Relaxed crystal structures

Rh2PdSi3 (P-62m), relaxed in r2SCAN:
{"group": "P-62m", "cell": {"a": 6.201, "c": 2.694}, "sites": [["Rh", "2c", "1/3", "2/3", 0], ["Pd", "1a", 0, 0, 0], ["Si", "3g", 0.3441, 0, 0.5]]}

Rh2PdSi3 (Pnma), relaxed in r2SCAN:
{"group": "Pnma", "cell": {"a": 5.492, "b": 9.915, "c": 6.218}, "sites": [["Pd", "4c", -0.0004, 0.25, 0.1971], ["Rh", "8d", 0.0016, 0.5825, 0.2008], ["Si", "4c", 0.1788, 0.25, 0.5773], ["Si", "8d", 0.1813, 0.5787, 0.5625]]}

Rh2PdSi3 (P212121), relaxed in r2SCAN:
{"group": "P2_12_12_1", "cell": {"a": 4.724, "b": 4.728, "c": 14.136}, "sites": [["Pd", "4a", 0.163, 0.157, 0.3849], ["Rh", "4a", 0.1451, 0.1461, 0.05], ["Rh", "4a", 0.1568, 0.1606, 0.7185], ["Si", "4a", 0.8421, 0.8353, 0.2842], ["Si", "4a", 0.8538, 0.8435, 0.6146], ["Si", "4a", 0.8342, 0.8526, 0.9447]]}

Rh2PdSi3 (Pnma), relaxed in r2SCAN:
{"group": "Pnma", "cell": {"a": 16.407, "b": 3.328, "c": 6.202}, "sites": [["Rh", "4c", -0.0007, 0.25, 0.1999], ["Pd", "4c", 0.3343, 0.25, 0.2019], ["Rh", "4c", 0.6679, 0.25, 0.1977], ["Si", "4c", 0.057, 0.25, 0.5643], ["Si", "4c", 0.3965, 0.25, 0.5788], ["Si", "4c", 0.7278, 0.25, 0.5624]]}

Rh2PdSi3 (Pnma), relaxed in r2SCAN:
{"group": "Pnma", "cell": {"a": 5.507, "b": 3.284, "c": 18.7}, "sites": [["Rh", "4c", 0.0008, 0.25, 0.0662], ["Rh", "4c", 0.0003, 0.25, 0.3999], ["Pd", "4c", 0.0015, 0.25, 0.7325], ["Si", "4c", 0.1756, 0.25, 0.1848], ["Si", "4c", 0.18, 0.25, 0.5219], ["Si", "4c", 0.1849, 0.25, 0.86]]}

Rh2PdSi3 (P212121), relaxed in r2SCAN:
{"group": "P2_12_12_1", "cell": {"a": 5.478, "b": 9.949, "c": 6.206}, "sites": [["Rh", "4a", 0.0018, 0.2439, 0.4508], ["Pd", "4a", -0.0005, 0.5867, 0.4457], ["Rh", "4a", 0.0004, 0.9201, 0.4535], ["Si", "4a", 0.1812, 0.2509, 0.8131], ["Si", "4a", 0.1884, 0.5853, 0.8183], ["Si", "4a", 0.1738, 0.9139, 0.8228]]}

Rh2PdSi3 (P21/c), relaxed in r2SCAN:
{"group": "P2_1/n", "cell": {"a": 6.399, "b": 6.202, "c": 9.972, "beta": 121.24}, "sites": [["Pd", "4e", 0.0004, 0.1965, 0.2491], ["Rh", "4e", 0.0045, 0.2007, 0.5888], ["Rh", "4e", -0.0025, 0.2027, 0.9124], ["Si", "4e", 0.1849, 0.5693, 0.3149], ["Si", "4e", 0.1769, 0.572, 0.6383], ["Si", "4e", 0.1816, 0.5637, 0.9782]]}

Rh2PdSi3 (P21/c), relaxed in r2SCAN:
{"group": "P2_1/n", "cell": {"a": 6.202, "b": 5.476, "c": 9.966, "beta": 89.93}, "sites": [["Rh", "4e", 0.2006, 0.0021, 0.2528], ["Pd", "4e", 0.1979, 0.001, 0.5814], ["Rh", "4e", 0.2006, 0.0013, 0.9152], ["Si", "4e", 0.564, 0.1817, 0.2513], ["Si", "4e", 0.5711, 0.1916, 0.5857], ["Si", "4e", 0.5699, 0.1692, 0.9138]]}

Rh2PdAlSi2 (Pnma), relaxed in r2SCAN:
{"group": "Pnma", "cell": {"a": 5.582, "b": 9.654, "c": 6.405}, "sites": [["Pd", "4c", 0.0122, 0.25, 0.1986], ["Rh", "8d", 0.0058, 0.5601, 0.2038], ["Al", "4c", 0.1943, 0.25, 0.5973], ["Si", "8d", 0.1831, 0.584, 0.5451]]}

Rh2PdAlSi2 (P212121), relaxed in r2SCAN:
{"group": "P2_12_12_1", "cell": {"a": 4.789, "b": 4.755, "c": 14.135}, "sites": [["Pd", "4a", 0.1635, 0.1524, 0.3867], ["Rh", "4a", 0.1192, 0.1401, 0.0455], ["Rh", "4a", 0.1442, 0.1427, 0.7109], ["Al", "4a", 0.8496, 0.8484, 0.2816], ["Si", "4a", 0.8536, 0.83, 0.6185], ["Si", "4a", 0.8194, 0.8503, 0.9437]]}

Rh2PdSi3 (P21/c), relaxed in r2SCAN:
{"group": "P2_1/c", "cell": {"a": 9.804, "b": 6.251, "c": 5.514, "beta": 90.13}, "sites": [["Rh", "4e", 0.2457, 0.2008, 0.0035], ["Pd", "4e", 0.5875, 0.1951, -0.0004], ["Rh", "4e", 0.9179, 0.2023, -0.0002], ["Si", "4e", 0.2411, 0.5601, 0.1831], ["Si", "4e", 0.5885, 0.5744, 0.1773], ["Si", "4e", 0.9187, 0.5624, 0.1819]]}
